Relaxed point defects in MgB2C2 (Cmce)

Each is one defect in a periodic cell, named by the atoms that it adds and removes. Nearby atoms may have rearranged, and its site needn't be the most stable one. Unless it was free, the lattice is the bulk crystal's, which may come from another functional.

C in place of one Mg atom (B48C49Mg23, charge +2), loosely relaxed in r2SCAN+rVV10:
120
Lattice="-5.4386 -4.7126 7.3846 -5.4386 4.7126 -7.3846 0 -9.4252 -7.3846" pbc="T T T"
C -5.456 -5.43 -13.065
B -5.441 -3.859 -13.142
Mg -5.469 -2.624 -11.16
Mg -5.419 -6.749 -11.026
C -6.814 -1.682 -9.444
C -4.111 -1.673 -9.448
B -5.464 -0.858 -9.438
C -5.474 0.719 -9.398
B -2.731 -5.625 -9.294
B -6.846 -3.241 -9.269
B -4.063 -3.234 -9.303
B -4.066 -7.941 -9.222
B -8.175 -5.631 -9.151
C -4.1 -6.379 -9.073
C -5.454 -3.986 -9.085
B -6.789 -7.928 -8.984
C -6.803 -6.391 -8.952
B -5.448 -5.559 -9.036
Mg -5.45 -2.078 -7.476
Mg -7.082 -4.689 -7.354
Mg -3.754 -4.679 -7.411
Mg -5.459 2.089 -7.355
C -8.176 -9.383 -7.333
Mg -5.319 -7.262 -7.267
C -8.156 -10.089 -6.173
C -4.094 -3.034 -5.756
B -8.188 -8.354 -5.707
C -1.363 -7.76 -5.742
C -9.557 -7.725 -5.685
C -5.452 -5.437 -5.681
B -5.446 -3.854 -5.74
C -6.795 -3.035 -5.735
B -4.122 3.24 -5.709
B -1.413 -6.186 -5.572
B -6.83 -1.471 -5.556
B -4.052 -1.47 -5.593
C -2.723 -0.65 -5.567
C -2.734 -10.091 -5.504
B -2.732 -8.515 -5.537
B -9.515 -6.169 -5.535
B -6.853 -6.175 -5.477
B -4.059 -6.177 -5.491
C -8.173 -5.368 -5.525
C -2.736 -5.37 -5.541
B -8.171 -3.786 -5.531
B -2.73 -3.79 -5.54
C -8.162 -0.666 -5.483
B -6.841 3.239 -5.458
C -5.473 -10.15 -5.444
B -5.448 -8.574 -5.388
C -6.803 -7.759 -5.368
C -5.432 -0.715 -5.359
C -4.068 1.711 -5.427
C -4.101 -7.76 -5.35
B -5.439 0.874 -5.34
C -6.792 1.674 -5.297
Mg -5.439 -2.645 -3.781
Mg -7.063 -9.384 -3.738
Mg -3.772 -9.421 -3.668
Mg -9.258 -4.715 -3.696
Mg -1.663 -4.709 -3.694
Mg -7.045 -0.044 -3.665
Mg -3.767 -0.013 -3.722
Mg -5.438 -6.784 -3.608
C -6.802 -11.103 -2.091
B -5.45 -10.3 -2.051
C -5.442 -8.71 -2.04
C -6.818 -1.665 -2.027
C -4.111 -1.665 -2.035
B -5.46 -0.855 -2
B -6.849 -12.667 -1.932
C -4.081 -11.137 -1.946
C -8.172 -8.762 -1.914
B -8.178 -5.639 -1.86
B -2.738 -5.638 -1.857
C -8.181 -4.059 -1.868
C -2.746 -4.057 -1.854
B -9.52 -3.252 -1.861
B -6.863 -3.251 -1.92
B -4.065 -3.248 -1.899
C -5.487 0.72 -1.938
C -2.744 0.663 -1.886
C -2.733 -8.779 -1.82
B -6.839 -7.956 -1.838
B -4.06 -7.956 -1.804
B -1.421 -3.24 -1.808
B -2.739 -0.913 -1.845
B -4.127 -12.668 -1.661
C -6.805 -6.393 -1.653
B -5.455 -5.571 -1.654
C -5.461 -3.988 -1.718
C -9.568 -1.696 -1.723
B -8.201 -1.053 -1.707
C -4.104 -6.391 -1.645
C -1.373 -1.667 -1.635
C -8.169 0.623 -1.187
Mg -5.325 -2.166 -0.124
Mg -5.474 -11.504 -0.035
Mg -7.086 -4.733 -0.039
Mg -3.751 -4.747 0.018
Mg -1.639 -0.003 -0.003
Mg -5.456 -7.346 0.082
B -5.437 -3.869 1.649
C -6.79 -3.04 1.57
B -6.776 -1.504 1.609
C -5.442 -5.44 1.701
C -4.089 -3.048 1.681
B -8.164 -3.796 1.77
B -4.056 -1.486 1.827
B -6.836 -6.185 1.876
B -4.056 -6.193 1.911
B -2.723 -3.803 1.9
C -5.466 -10.143 2.018
B -5.457 -8.566 2.046
C -6.806 -7.745 2.043
C -4.1 -7.753 2.05
Mg -5.408 -2.685 3.643
Mg -5.462 -6.795 3.771
B -5.45 -5.567 5.749
C -5.464 -3.995 5.678

C in place of one Mg atom (B48C49Mg23, charge -2), loosely relaxed in r2SCAN+rVV10:
120
Lattice="-5.4386 -4.7126 7.3846 -5.4386 4.7126 -7.3846 0 -9.4252 -7.3846" pbc="T T T"
B -5.393 -3.894 -13.167
C -5.442 -5.469 -13.083
Mg -5.444 -2.651 -11.197
Mg -5.418 -6.794 -11.012
C -6.822 -1.664 -9.419
C -4.116 -1.659 -9.421
B -5.47 -0.847 -9.419
C -5.472 0.728 -9.39
B -2.749 -5.621 -9.252
B -6.86 -3.229 -9.276
B -4.079 -3.223 -9.271
B -4.078 -7.952 -9.184
B -8.184 -5.629 -9.227
C -5.469 -3.973 -9.088
B -6.814 -7.967 -8.952
C -6.815 -6.356 -9.018
C -4.112 -6.376 -9.012
B -5.475 -5.556 -9.029
C -7.677 -8.498 -7.688
Mg -5.462 -2.092 -7.451
Mg -7.099 -4.725 -7.38
Mg -3.797 -4.747 -7.381
Mg -5.458 -7.37 -7.262
Mg -5.361 2.196 -7.296
B -8.098 -8.518 -6.114
C -8.144 -10.151 -5.753
C -9.524 -7.769 -5.816
C -1.338 -7.781 -5.733
C -5.423 -5.46 -5.668
B -5.428 -3.885 -5.716
C -6.784 -3.066 -5.707
C -4.08 -3.068 -5.731
B -9.48 -6.238 -5.586
B -1.383 -6.219 -5.571
B -4.038 -1.505 -5.577
B -4.028 3.239 -5.598
C -5.426 -10.174 -5.467
C -2.71 -10.112 -5.517
B -2.702 -8.537 -5.509
B -6.813 -6.217 -5.491
B -4.038 -6.216 -5.467
C -8.148 -5.404 -5.541
C -2.712 -5.401 -5.532
B -8.15 -3.836 -5.522
B -2.715 -3.831 -5.541
B -6.824 -1.497 -5.527
C -8.154 -0.691 -5.467
C -2.712 -0.695 -5.535
B -6.815 3.221 -5.47
C -6.756 -7.77 -5.369
C -5.428 -0.755 -5.376
C -4.073 1.653 -5.355
B -5.43 -8.597 -5.346
C -4.066 -7.778 -5.282
B -5.433 0.834 -5.341
C -6.786 1.644 -5.3
Mg -7.439 -9.27 -3.902
Mg -5.453 -2.626 -3.757
Mg -3.827 -9.444 -3.693
Mg -9.249 -4.755 -3.707
Mg -1.656 -4.724 -3.681
Mg -3.825 0.001 -3.695
Mg -5.469 -6.853 -3.605
Mg -7.1 0.08 -3.565
C -6.836 -11.082 -2.071
B -5.493 -10.267 -2.053
C -4.129 -11.103 -2.041
C -5.467 -8.689 -1.967
C -4.11 -1.669 -2.037
C -6.829 -1.64 -1.956
B -5.452 -0.839 -2.008
C -5.436 0.716 -2.014
B -6.877 -12.652 -1.938
B -4.166 -12.665 -1.853
C -8.193 -8.748 -1.863
B -6.865 -3.219 -1.871
B -4.074 -3.231 -1.87
C -2.754 0.664 -1.854
C -2.748 -8.759 -1.848
B -6.855 -7.949 -1.803
B -4.077 -7.946 -1.789
B -8.184 -5.617 -1.837
B -2.748 -5.618 -1.833
C -8.185 -4.042 -1.85
C -2.746 -4.042 -1.826
B -9.521 -3.229 -1.846
B -1.413 -3.227 -1.787
B -2.743 -0.907 -1.848
B -5.467 -5.557 -1.65
C -5.471 -3.976 -1.699
C -9.572 -1.672 -1.711
C -1.374 -1.662 -1.657
B -8.219 -0.961 -1.692
C -6.819 -6.378 -1.635
C -4.114 -6.375 -1.631
C -8.267 0.679 -1.6
Mg -5.424 -11.578 -0.082
Mg -5.436 -2.085 -0.064
Mg -7.096 -4.714 0.006
Mg -3.786 -4.722 0.035
Mg -1.619 -0.005 0.004
Mg -5.452 -7.35 0.09
C -5.43 -5.478 1.7
B -5.427 -3.895 1.673
C -6.777 -3.086 1.671
C -4.075 -3.074 1.656
B -6.834 -1.499 1.739
B -4.04 -1.496 1.792
B -6.825 -6.223 1.884
B -4.041 -6.227 1.914
B -8.151 -3.826 1.852
B -2.711 -3.826 1.889
C -5.438 -10.185 2.029
B -5.434 -8.608 2.047
C -6.785 -7.788 2.037
C -4.081 -7.789 2.055
Mg -5.524 -2.571 3.585
Mg -5.452 -6.817 3.778
C -5.508 -3.981 5.591
B -5.46 -5.546 5.711

C in place of one Mg atom (B48C49Mg23, charge -4), relaxed in r2SCAN+rVV10:
120
Lattice="-5.4386 -4.7126 7.3846 -5.4386 4.7126 -7.3846 0 -9.4252 -7.3846" pbc="T T T"
B -5.413 -3.919 -13.129
C -5.467 -5.491 -13.018
Mg -5.436 -2.649 -11.19
Mg -5.49 -6.866 -10.977
C -6.797 -1.625 -9.399
C -4.095 -1.624 -9.394
B -5.441 -0.806 -9.401
C -5.433 0.776 -9.393
B -6.841 -3.193 -9.267
B -4.068 -3.19 -9.252
B -4.067 -7.931 -9.199
B -8.175 -5.587 -9.237
B -2.738 -5.592 -9.24
C -5.458 -3.95 -9.084
B -6.863 -7.971 -9.031
C -4.101 -6.353 -9.016
C -6.816 -6.341 -9.007
B -5.474 -5.543 -9.036
C -7.711 -8.877 -7.849
Mg -5.457 -2.098 -7.452
Mg -3.812 -4.771 -7.379
Mg -7.093 -4.732 -7.389
Mg -5.553 -7.451 -7.335
Mg -5.327 2.219 -7.272
B -8.15 -8.633 -6.176
C -9.528 -7.813 -5.813
C -1.358 -7.804 -5.712
C -5.441 -5.482 -5.662
B -5.445 -3.911 -5.706
C -6.801 -3.097 -5.719
C -4.091 -3.1 -5.719
C -8.19 -10.197 -5.632
B -9.492 -6.278 -5.577
B -1.392 -6.245 -5.566
C -8.165 -5.433 -5.551
B -6.836 -1.529 -5.554
B -4.056 -1.535 -5.58
C -2.735 -10.139 -5.521
B -2.722 -8.565 -5.51
C -6.791 -7.812 -5.474
B -6.833 -6.255 -5.534
B -4.058 -6.247 -5.486
C -2.726 -5.431 -5.523
B -8.163 -3.868 -5.535
B -2.726 -3.864 -5.537
C -8.168 -0.722 -5.511
C -2.727 -0.733 -5.537
B -6.839 3.193 -5.46
B -4.057 3.194 -5.507
C -5.453 -10.198 -5.439
B -5.457 -8.62 -5.375
C -5.447 -0.782 -5.413
B -5.458 0.798 -5.355
C -4.088 -7.802 -5.304
C -6.81 1.611 -5.311
C -4.1 1.604 -5.349
Mg -7.5 -9.212 -3.911
Mg -3.85 -9.439 -3.694
Mg -9.243 -4.724 -3.688
Mg -1.639 -4.714 -3.679
Mg -5.445 -2.627 -3.747
Mg -3.825 0.006 -3.684
Mg -5.474 -6.843 -3.632
Mg -7.166 -0.032 -3.569
C -4.129 -11.035 -2.05
C -5.416 0.74 -2.073
C -6.824 -11.047 -2.028
B -5.486 -10.226 -2.021
C -5.458 -8.648 -1.959
C -6.764 -1.614 -1.956
C -4.058 -1.647 -2.043
B -5.403 -0.829 -2.045
B -6.849 -12.621 -1.893
B -4.122 -12.604 -1.936
C -2.733 -8.715 -1.853
B -6.818 -3.171 -1.861
B -4.038 -3.2 -1.86
B -2.7 -0.875 -1.851
C -8.253 0.765 -1.921
C -8.18 -8.713 -1.842
B -6.843 -7.908 -1.804
B -4.063 -7.907 -1.797
B -8.163 -5.561 -1.835
B -2.72 -5.578 -1.822
C -8.153 -4 -1.837
C -2.71 -4.009 -1.813
B -1.374 -3.19 -1.784
B -9.477 -3.15 -1.804
C -2.729 0.694 -1.836
C -6.801 -6.339 -1.654
B -5.441 -5.53 -1.668
C -5.432 -3.951 -1.702
C -1.333 -1.629 -1.653
C -4.089 -6.34 -1.644
C -9.498 -1.608 -1.585
B -8.111 -0.786 -1.51
Mg -5.363 -11.637 -0.097
Mg -5.521 -2.006 -0.058
Mg -7.092 -4.696 0.009
Mg -3.807 -4.689 0.022
Mg -1.606 -0.008 0.014
Mg -5.452 -7.34 0.081
C -5.444 -5.494 1.696
B -5.448 -3.907 1.687
C -6.805 -3.113 1.7
C -4.095 -3.095 1.674
B -6.875 -1.53 1.816
B -4.069 -1.521 1.805
B -6.835 -6.249 1.882
B -4.055 -6.248 1.888
B -8.176 -3.864 1.857
B -2.727 -3.853 1.881
C -5.446 -10.206 2.038
B -5.445 -8.628 2.039
C -6.797 -7.814 2.024
C -4.091 -7.81 2.038
Mg -5.55 -2.544 3.603
Mg -5.417 -6.788 3.815
C -5.475 -3.939 5.627
B -5.396 -5.51 5.748

C in place of one Mg atom (B48C49Mg23, charge +1, atomic moments summing to 0.6 μB), loosely relaxed in r2SCAN+rVV10:
120
Lattice="-5.4386 -4.7126 7.3846 -5.4386 4.7126 -7.3846 0 -9.4252 -7.3846" pbc="T T T"
C -5.448 -5.441 -13.076
B -5.427 -3.866 -13.142
Mg -5.477 -2.629 -11.164
Mg -5.409 -6.756 -11.032
C -6.819 -1.682 -9.442
C -4.117 -1.674 -9.443
B -5.47 -0.857 -9.435
C -5.477 0.719 -9.396
B -2.734 -5.626 -9.303
B -6.852 -3.243 -9.267
B -4.069 -3.235 -9.306
B -4.075 -7.944 -9.217
C -4.104 -6.379 -9.071
B -8.179 -5.633 -9.149
C -5.458 -3.987 -9.086
B -6.819 -7.936 -8.976
B -5.456 -5.563 -9.034
C -6.806 -6.393 -8.938
Mg -5.446 -2.081 -7.474
Mg -7.079 -4.694 -7.356
Mg -3.754 -4.69 -7.414
Mg -5.327 -7.272 -7.263
Mg -5.447 2.106 -7.346
C -8.155 -9.165 -7.185
C -8.171 -10.171 -6.186
B -8.149 -8.324 -5.831
C -4.085 -3.037 -5.757
C -1.354 -7.762 -5.737
C -9.557 -7.725 -5.691
C -5.437 -5.436 -5.674
B -5.434 -3.857 -5.737
C -6.787 -3.04 -5.733
B -4.093 3.228 -5.716
B -1.403 -6.19 -5.572
B -6.827 -1.476 -5.557
B -4.044 -1.476 -5.589
C -2.717 -0.658 -5.554
C -5.468 -10.151 -5.479
C -2.725 -10.09 -5.497
B -2.721 -8.514 -5.525
B -9.505 -6.174 -5.541
B -6.833 -6.174 -5.479
B -4.044 -6.179 -5.485
C -8.162 -5.368 -5.525
C -2.723 -5.37 -5.546
B -8.163 -3.791 -5.529
B -2.72 -3.792 -5.547
C -8.157 -0.666 -5.491
B -6.832 3.237 -5.456
B -5.436 -8.574 -5.39
C -6.766 -7.745 -5.377
C -5.43 -0.725 -5.36
C -4.071 1.691 -5.395
C -4.085 -7.755 -5.331
B -5.437 0.863 -5.334
C -6.789 1.669 -5.295
Mg -7.159 -9.375 -3.82
Mg -5.453 -2.637 -3.776
Mg -3.783 -9.428 -3.669
Mg -9.254 -4.716 -3.693
Mg -1.66 -4.707 -3.693
Mg -7.058 -0.033 -3.654
Mg -3.776 -0.015 -3.713
Mg -5.432 -6.803 -3.608
C -6.811 -11.104 -2.105
B -5.458 -10.3 -2.062
C -4.086 -11.137 -1.958
C -5.447 -8.713 -2.033
C -6.833 -1.665 -2.045
C -4.118 -1.664 -2.036
B -5.473 -0.854 -2.008
B -6.852 -12.669 -1.934
C -8.177 -8.762 -1.926
B -8.183 -5.638 -1.856
B -2.743 -5.635 -1.857
C -8.185 -4.061 -1.86
C -2.753 -4.055 -1.855
B -6.869 -3.244 -1.913
B -4.075 -3.245 -1.898
C -5.496 0.723 -1.939
C -2.75 0.662 -1.877
C -2.739 -8.778 -1.817
B -6.841 -7.959 -1.849
B -4.067 -7.957 -1.8
B -9.522 -3.248 -1.85
B -1.424 -3.239 -1.805
B -2.745 -0.914 -1.838
B -4.109 -12.677 -1.661
C -6.812 -6.394 -1.654
B -5.462 -5.572 -1.654
C -5.469 -3.988 -1.71
C -9.571 -1.697 -1.716
B -8.211 -1.002 -1.711
C -4.108 -6.389 -1.643
C -1.379 -1.669 -1.633
C -8.176 0.577 -1.211
Mg -5.346 -2.154 -0.124
Mg -5.471 -11.518 -0.046
Mg -7.093 -4.727 -0.029
Mg -3.764 -4.738 0.017
Mg -1.625 -0.004 0.002
Mg -5.462 -7.348 0.077
C -6.784 -3.052 1.603
B -6.797 -1.499 1.6
C -5.437 -5.447 1.704
B -5.433 -3.872 1.656
C -4.085 -3.047 1.67
B -8.159 -3.801 1.797
B -4.052 -1.481 1.814
B -6.831 -6.189 1.881
B -4.048 -6.196 1.907
B -2.719 -3.802 1.892
C -5.456 -10.149 2.019
B -5.447 -8.571 2.046
C -6.794 -7.75 2.039
C -4.094 -7.756 2.047
Mg -5.42 -2.673 3.639
Mg -5.45 -6.794 3.779
B -5.451 -5.566 5.748
C -5.466 -3.994 5.679

C in place of one Mg atom (B48C49Mg23, charge -1, atomic moments summing to 0.6 μB), loosely relaxed in r2SCAN+rVV10:
120
Lattice="-5.4386 -4.7126 7.3846 -5.4386 4.7126 -7.3846 0 -9.4252 -7.3846" pbc="T T T"
B -5.386 -3.892 -13.183
C -5.436 -5.466 -13.089
Mg -5.449 -2.651 -11.198
Mg -5.399 -6.764 -11.032
C -6.829 -1.669 -9.429
C -4.122 -1.662 -9.427
B -5.477 -0.851 -9.424
C -5.48 0.726 -9.387
B -2.752 -5.618 -9.263
B -6.864 -3.231 -9.274
B -4.085 -3.224 -9.276
B -4.086 -7.949 -9.179
B -8.197 -5.625 -9.208
C -5.474 -3.978 -9.085
B -6.817 -7.94 -8.969
C -6.823 -6.366 -8.998
C -4.119 -6.376 -9.033
B -5.476 -5.557 -9.029
C -7.798 -8.546 -7.677
Mg -5.456 -2.085 -7.452
Mg -7.094 -4.709 -7.372
Mg -3.788 -4.729 -7.384
Mg -5.368 2.185 -7.291
Mg -5.414 -7.339 -7.24
B -8.085 -8.52 -6.064
C -9.518 -7.761 -5.835
C -8.135 -10.148 -5.738
C -1.329 -7.776 -5.739
C -5.419 -5.455 -5.669
B -5.422 -3.879 -5.718
C -6.778 -3.062 -5.71
C -4.073 -3.063 -5.735
B -9.469 -6.229 -5.599
B -1.377 -6.213 -5.576
B -4.034 -1.502 -5.572
B -4.023 3.244 -5.601
C -5.421 -10.172 -5.458
C -2.706 -10.108 -5.514
B -2.694 -8.532 -5.509
B -6.808 -6.214 -5.498
B -4.03 -6.21 -5.467
C -8.14 -5.398 -5.544
C -2.706 -5.397 -5.541
B -8.146 -3.829 -5.52
B -2.706 -3.824 -5.545
B -6.818 -1.495 -5.527
C -8.149 -0.689 -5.471
C -2.708 -0.691 -5.535
B -6.813 3.226 -5.468
C -6.75 -7.77 -5.379
C -5.423 -0.75 -5.351
B -5.422 -8.593 -5.348
C -4.058 -7.773 -5.284
B -5.427 0.839 -5.323
C -6.78 1.65 -5.282
C -4.067 1.66 -5.343
Mg -7.363 -9.298 -3.878
Mg -5.452 -2.63 -3.759
Mg -3.82 -9.441 -3.695
Mg -9.244 -4.757 -3.709
Mg -1.657 -4.724 -3.684
Mg -3.802 -0.01 -3.697
Mg -5.466 -6.842 -3.609
Mg -7.091 0.042 -3.594
C -6.84 -11.084 -2.085
B -5.499 -10.266 -2.065
C -4.133 -11.1 -2.044
C -5.474 -8.69 -1.984
C -6.835 -1.65 -1.978
C -4.123 -1.666 -2.022
B -5.467 -0.845 -1.984
B -6.883 -12.652 -1.947
B -4.181 -12.647 -1.858
C -8.2 -8.75 -1.873
C -8.193 -4.047 -1.85
B -6.872 -3.23 -1.882
B -4.082 -3.236 -1.872
C -5.466 0.718 -1.93
C -2.761 0.666 -1.858
C -2.753 -8.765 -1.836
B -6.863 -7.95 -1.812
B -4.082 -7.949 -1.796
B -8.189 -5.623 -1.838
B -2.756 -5.624 -1.843
C -2.755 -4.046 -1.832
B -9.529 -3.237 -1.846
B -1.423 -3.231 -1.785
B -2.753 -0.908 -1.837
C -5.477 -3.979 -1.7
C -9.582 -1.677 -1.71
B -8.223 -0.993 -1.709
C -6.823 -6.383 -1.635
C -4.121 -6.381 -1.637
B -5.472 -5.561 -1.649
C -1.384 -1.661 -1.647
C -8.284 0.658 -1.578
Mg -5.44 -11.56 -0.084
Mg -5.427 -2.105 -0.056
Mg -7.1 -4.718 0.002
Mg -3.778 -4.729 0.034
Mg -1.623 -0.004 0.006
Mg -5.456 -7.351 0.089
C -5.425 -5.475 1.695
B -5.421 -3.895 1.666
C -6.773 -3.085 1.659
C -4.069 -3.073 1.655
B -6.823 -1.502 1.737
B -4.034 -1.496 1.795
B -6.82 -6.218 1.884
B -4.037 -6.224 1.911
B -8.147 -3.822 1.851
B -2.705 -3.823 1.892
C -5.429 -10.185 2.022
B -5.427 -8.606 2.049
C -6.779 -7.783 2.043
C -4.078 -7.785 2.057
Mg -5.517 -2.58 3.572
Mg -5.451 -6.815 3.774
C -5.509 -3.983 5.59
B -5.47 -5.55 5.714

C in place of one Mg atom (B48C49Mg23, charge -3, atomic moments summing to 0.5 μB), loosely relaxed in r2SCAN+rVV10:
120
Lattice="-5.4386 -4.7126 7.3846 -5.4386 4.7126 -7.3846 0 -9.4252 -7.3846" pbc="T T T"
C -5.448 -5.479 -13.058
B -5.394 -3.905 -13.149
Mg -5.437 -2.659 -11.195
Mg -5.439 -6.81 -11.003
C -6.818 -1.644 -9.406
C -4.107 -1.647 -9.412
B -5.464 -0.837 -9.415
C -5.465 0.737 -9.404
B -8.176 -5.596 -9.258
B -6.853 -3.208 -9.272
B -4.076 -3.208 -9.255
B -4.073 -7.938 -9.191
B -2.743 -5.607 -9.235
C -6.811 -6.326 -9.091
B -5.474 -5.543 -9.053
C -5.465 -3.957 -9.083
B -6.83 -7.933 -8.993
C -4.104 -6.365 -9.013
C -7.62 -8.508 -7.708
Mg -5.465 -2.097 -7.451
Mg -3.815 -4.764 -7.38
Mg -7.098 -4.739 -7.394
Mg -5.522 -7.407 -7.285
Mg -5.331 2.219 -7.293
B -8.101 -8.574 -6.103
C -9.516 -7.793 -5.8
C -8.16 -10.172 -5.668
C -1.344 -7.793 -5.736
C -5.43 -5.47 -5.67
B -5.436 -3.896 -5.711
C -6.793 -3.08 -5.709
C -4.084 -3.086 -5.722
B -9.485 -6.262 -5.578
B -1.382 -6.233 -5.575
B -4.049 -1.523 -5.574
C -2.72 -10.128 -5.528
B -2.707 -8.553 -5.518
B -6.818 -6.233 -5.493
B -4.045 -6.232 -5.478
C -8.155 -5.42 -5.547
C -2.717 -5.42 -5.53
B -8.155 -3.854 -5.53
B -2.72 -3.851 -5.54
B -6.83 -1.511 -5.533
C -8.161 -0.706 -5.481
C -2.72 -0.72 -5.533
B -6.822 3.208 -5.475
B -4.034 3.217 -5.549
C -5.436 -10.184 -5.436
C -6.763 -7.782 -5.359
C -5.437 -0.766 -5.387
B -5.443 0.819 -5.354
C -4.084 1.626 -5.363
B -5.437 -8.604 -5.339
C -4.069 -7.79 -5.295
C -6.797 1.63 -5.313
Mg -7.439 -9.265 -3.88
Mg -5.462 -2.619 -3.751
Mg -3.835 -9.442 -3.699
Mg -9.249 -4.753 -3.706
Mg -1.65 -4.728 -3.682
Mg -3.831 0.006 -3.688
Mg -5.473 -6.853 -3.609
Mg -7.11 0.086 -3.564
C -6.828 -11.067 -2.042
C -4.119 -11.076 -2.04
B -5.483 -10.256 -2.032
C -5.463 -8.675 -1.958
C -4.102 -1.656 -2.029
C -6.82 -1.637 -1.965
B -5.446 -0.828 -2.018
C -5.43 0.733 -2.045
B -6.858 -12.639 -1.92
B -4.124 -12.647 -1.88
C -2.744 -8.728 -1.858
B -6.853 -3.205 -1.863
B -4.07 -3.215 -1.86
C -8.186 -8.731 -1.839
B -6.849 -7.934 -1.793
B -4.075 -7.926 -1.791
B -8.179 -5.596 -1.836
B -2.741 -5.595 -1.827
C -8.18 -4.026 -1.849
C -2.738 -4.022 -1.822
B -9.518 -3.211 -1.847
B -1.401 -3.211 -1.791
B -2.736 -0.888 -1.844
C -2.742 0.682 -1.846
B -5.462 -5.548 -1.651
C -5.463 -3.969 -1.692
C -9.558 -1.663 -1.711
C -1.368 -1.647 -1.658
B -8.213 -0.91 -1.73
C -8.244 0.682 -1.693
C -6.817 -6.363 -1.633
C -4.107 -6.356 -1.633
Mg -5.385 -11.608 -0.087
Mg -5.487 -2.054 -0.052
Mg -7.099 -4.712 0.01
Mg -3.799 -4.708 0.032
Mg -1.608 -0.006 0.005
Mg -5.45 -7.348 0.088
C -5.436 -5.486 1.699
B -5.438 -3.901 1.68
C -6.792 -3.103 1.685
C -4.084 -3.086 1.662
B -6.852 -1.518 1.794
B -4.053 -1.508 1.798
B -6.829 -6.238 1.882
B -4.048 -6.238 1.902
B -8.163 -3.851 1.855
B -2.718 -3.84 1.883
C -5.439 -10.195 2.03
B -5.439 -8.618 2.04
C -6.792 -7.803 2.031
C -4.084 -7.801 2.044
Mg -5.521 -2.567 3.601
Mg -5.446 -6.816 3.781
C -5.485 -3.968 5.588
B -5.444 -5.535 5.7

Mg in place of one C atom (B48C47Mg25, charge +2), loosely relaxed in r2SCAN+rVV10:
120
Lattice="-5.4386 -4.7126 7.3846 -5.4386 4.7126 -7.3846 0 -9.4252 -7.3846" pbc="T T T"
B -5.422 -3.888 -13.166
C -5.428 -5.468 -13.114
Mg -5.435 -2.652 -11.185
Mg -5.478 -6.744 -11.036
C -6.791 -1.646 -9.455
C -4.087 -1.65 -9.436
B -5.44 -0.833 -9.444
C -5.441 0.748 -9.404
B -4.055 -7.905 -9.262
B -2.714 -5.593 -9.255
B -6.827 -3.209 -9.283
B -4.043 -3.214 -9.285
B -6.836 -7.916 -9.198
B -8.153 -5.594 -9.239
C -4.081 -6.358 -9.063
B -5.435 -5.542 -9.052
C -5.435 -3.961 -9.085
C -6.789 -6.356 -9.047
Mg -5.405 -2.088 -7.496
Mg -7.057 -4.719 -7.412
Mg -3.782 -4.721 -7.414
Mg -5.422 -7.345 -7.328
Mg -5.442 2.101 -7.332
C -9.501 -7.79 -5.782
C -1.338 -7.787 -5.797
C -5.413 -5.465 -5.71
B -5.405 -3.886 -5.746
C -6.763 -3.069 -5.736
C -4.052 -3.061 -5.747
C -2.711 -10.125 -5.609
B -8.134 -8.547 -5.567
B -2.71 -8.538 -5.603
B -9.46 -6.231 -5.614
B -1.371 -6.226 -5.619
C -8.135 -5.406 -5.559
C -2.687 -5.395 -5.576
B -8.118 -3.839 -5.564
B -2.684 -3.821 -5.588
B -6.792 -1.511 -5.598
B -4.025 -1.514 -5.561
B -6.821 3.208 -5.562
C -8.139 -10.135 -5.544
B -6.805 -6.219 -5.516
B -4.021 -6.21 -5.523
C -8.133 -0.672 -5.539
B -4.042 3.205 -5.517
C -5.421 -10.191 -5.422
B -5.419 -8.604 -5.376
C -6.77 -7.788 -5.361
C -4.064 -7.78 -5.375
C -5.42 -0.753 -5.419
C -2.681 -0.681 -5.414
B -5.448 0.834 -5.398
C -6.789 1.646 -5.404
C -4.102 1.646 -5.369
Mg -5.465 -2.68 -3.755
Mg -7.083 -9.394 -3.698
Mg -3.725 -9.371 -3.719
Mg -9.178 -4.796 -3.692
Mg -1.64 -4.746 -3.716
Mg -7.112 0.02 -3.68
Mg -4.053 0.009 -3.698
Mg -5.42 -6.797 -3.625
C -4.076 -11.061 -2.056
C -6.778 -11.044 -2.057
B -5.426 -10.227 -2.052
C -5.432 -8.658 -2.026
C -6.808 -1.651 -2.03
C -4.112 -1.645 -2.046
B -5.466 -0.834 -2.031
C -2.714 0.7 -1.985
C -5.451 0.76 -2.027
B -6.822 -12.586 -1.934
B -4.035 -12.632 -1.912
C -8.158 -8.735 -1.867
C -2.712 -8.733 -1.854
B -2.719 -5.603 -1.866
C -2.721 -4.022 -1.874
B -6.84 -3.219 -1.859
B -4.051 -3.212 -1.892
B -2.755 -0.893 -1.89
B -6.831 -7.921 -1.822
B -4.038 -7.917 -1.823
B -8.158 -5.614 -1.823
C -8.161 -4.038 -1.812
B -9.479 -3.231 -1.787
B -1.402 -3.212 -1.849
B -8.168 -0.893 -1.841
C -8.162 0.689 -1.847
C -4.086 -6.356 -1.665
C -5.444 -3.959 -1.694
C -1.366 -1.631 -1.727
C -6.791 -6.364 -1.644
B -5.442 -5.542 -1.65
C -9.528 -1.655 -1.64
Mg -5.42 -11.486 -0.103
Mg -5.442 -2.107 -0.095
Mg -1.649 0.01 -0.055
Mg -5.45 -7.344 0.047
Mg -7.081 -4.751 0.036
Mg -3.814 -4.724 -0.026
Mg -9.209 -0.015 -0.002
B -5.435 -3.897 1.684
C -4.082 -3.113 1.651
B -2.703 -3.819 1.816
C -6.79 -3.127 1.772
B -6.818 -1.518 1.844
B -4.031 -1.51 1.759
B -3.825 -6.338 1.9
B -8.188 -3.824 1.9
C -5.413 -10.206 1.958
B -5.417 -8.644 1.981
C -6.717 -7.794 1.97
C -4.087 -7.806 1.986
B -6.837 -6.263 2.037
Mg -5.25 -2.455 3.578
Mg -6.753 -4.73 3.722
Mg -5.277 -6.994 3.783
C -5.444 -3.961 5.586
B -5.429 -5.55 5.685
